Relaxed structures: Pm-3n Nb3Pt(100) on Fm-3m SrO(100)

1 cell of Nb3Pt(100) on 2 of SrO(100), with [001] along [001]; the film is strained by −0.2% and −0.2% in the plane and +0.3% along its normal. The learned potential PET-MAD placed the film on the substrate, for up to three pairs of terminations. DFT then relaxed up to 6 Å on each side of the interface, with the rest of the substrate held and the rest of the film rigid, and the same atoms of each slab alone.

The interface (15 Nb, 14 O, 5 Pt and 14 Sr atoms), relaxed in r2SCAN+rVV10:
48
Lattice="3.6408 3.6408 0 -3.6408 3.6408 0 0 0 43.2" pbc="T T F"
Sr 0 0 7.083
Sr 0 3.641 7.083
O -1.822 5.457 7.154
O 1.819 5.457 7.154
O -0.001 0.001 9.634
Sr -1.82 1.822 9.633
Sr 1.821 1.822 9.633
O -0.001 3.642 9.634
Sr 0 0 12.214
O -1.82 1.82 12.214
O 1.82 1.82 12.214
Sr 0 3.641 12.214
O 0 0 14.789
Sr -1.82 1.82 14.789
Sr 1.82 1.82 14.789
O 0 3.641 14.789
Sr 0 0 17.363
O -1.82 1.82 17.363
O 1.82 1.82 17.363
Sr 0 3.641 17.363
Sr -1.819 1.821 19.905
O -3.639 3.641 19.939
O 0.001 3.641 19.937
Sr -1.819 5.461 19.915
O -1.818 5.462 22.27
Sr 0.002 3.641 22.522
Sr -3.638 3.641 22.595
O -1.818 1.821 22.803
Nb -1.817 1.821 24.861
Pt -3.636 3.64 25.933
Nb 0.892 2.752 26.087
Nb -0.882 4.526 26.087
Nb -1.816 1.819 27.44
Nb -2.721 4.554 28.581
Nb -0.907 6.369 28.583
Pt 0.007 3.64 28.666
Nb -1.813 1.821 29.96
Nb 0.915 2.73 31.204
Pt -3.632 3.644 31.205
Nb -0.902 4.551 31.201
Nb -1.816 1.819 32.546
Pt 0.006 3.642 33.732
Nb -2.722 4.557 33.741
Nb -0.905 6.372 33.737
Nb -1.81 1.826 35.213
Nb 0.9 2.753 36.223
Pt -3.635 3.641 36.169
Nb -0.884 4.533 36.221

The strained slab of Pm-3n Nb3Pt(100) alone (15 Nb and 5 Pt atoms), relaxed in r2SCAN+rVV10:
20
Lattice="3.6408 3.6408 0 -3.6408 3.6408 0 0 0 25.6" pbc="T T F"
Nb -1.809 1.825 7.119
Pt -3.629 3.646 8.163
Nb 0.898 2.758 8.306
Nb -0.873 4.53 8.319
Nb -1.806 1.823 9.573
Nb -2.715 4.562 10.799
Nb -0.905 6.373 10.8
Pt 0.011 3.647 10.896
Nb -1.812 1.828 12.173
Nb 0.918 2.735 13.417
Pt -3.628 3.65 13.418
Nb -0.898 4.557 13.414
Nb -1.812 1.824 14.759
Pt 0.01 3.647 15.945
Nb -0.902 6.377 15.949
Nb 0.922 0.922 15.954
Nb -1.806 1.831 17.426
Nb 0.904 2.758 18.436
Pt -3.631 3.646 18.381
Nb -0.88 4.539 18.433

The interface (15 Nb, 14 O, 5 Pt and 14 Sr atoms), relaxed in r2SCAN+rVV10:
48
Lattice="3.6408 3.6408 0 -3.6408 3.6408 0 0 0 43.2" pbc="T T F"
Sr 0 0 6.793
Sr 0 3.641 6.793
O -1.822 5.457 6.864
O 1.819 5.457 6.864
O -0.001 0.001 9.344
Sr -1.82 1.822 9.343
Sr 1.821 1.822 9.343
O -0.001 3.642 9.344
Sr 0 0 11.924
O -1.82 1.82 11.924
O 1.82 1.82 11.924
Sr 0 3.641 11.924
O 0 0 14.499
Sr -1.82 1.82 14.499
Sr 1.82 1.82 14.499
O 0 3.641 14.499
Sr 0 0 17.073
O -1.82 1.82 17.073
O 1.82 1.82 17.073
Sr 0 3.641 17.073
Sr 1.817 1.817 19.626
Sr 1.813 5.453 19.612
O -0.007 3.634 19.656
O 3.634 3.634 19.651
O -1.84 5.441 21.955
Sr -0.023 3.618 22.241
Sr 0.008 0.008 22.361
O 1.781 5.423 22.681
Nb 1.711 5.353 24.719
Pt 2.523 2.525 25.209
Nb -0.151 3.491 25.398
Nb 0.635 0.636 26.181
Pt -1.185 2.457 27.649
Nb 1.599 3.434 27.659
Nb -0.209 5.242 27.658
Nb 0.696 0.698 28.834
Pt 2.504 2.506 30.201
Nb -0.226 3.417 30.201
Nb 1.594 5.238 30.203
Nb 0.681 0.686 31.449
Pt -1.139 2.502 32.745
Nb 1.589 3.407 32.808
Nb -0.233 5.23 32.807
Nb -2.967 4.312 34.041
Nb -0.248 3.402 35.273
Nb 1.6 5.25 35.271
Pt 2.488 2.494 35.377
Nb 0.658 0.674 36.471

The strained slab of Pm-3n Nb3Pt(100) alone (15 Nb and 5 Pt atoms), relaxed in r2SCAN+rVV10:
20
Lattice="3.6408 3.6408 0 -3.6408 3.6408 0 0 0 25.6" pbc="T T F"
Nb -0.262 3.387 7.109
Nb 1.56 5.213 7.107
Pt 2.467 2.479 7.237
Nb 0.648 0.656 8.129
Pt -1.172 2.476 9.579
Nb 1.548 3.398 9.652
Nb -0.252 5.197 9.653
Nb 0.648 0.658 10.818
Pt 2.469 2.477 12.176
Nb -0.261 3.388 12.177
Nb 1.559 5.21 12.179
Nb 0.646 0.658 13.425
Pt -1.173 2.474 14.721
Nb 1.555 3.379 14.784
Nb -0.268 5.202 14.783
Nb 0.639 0.643 16.017
Nb -0.283 3.373 17.249
Nb 1.565 5.222 17.246
Pt 2.454 2.466 17.353
Nb 0.623 0.645 18.447
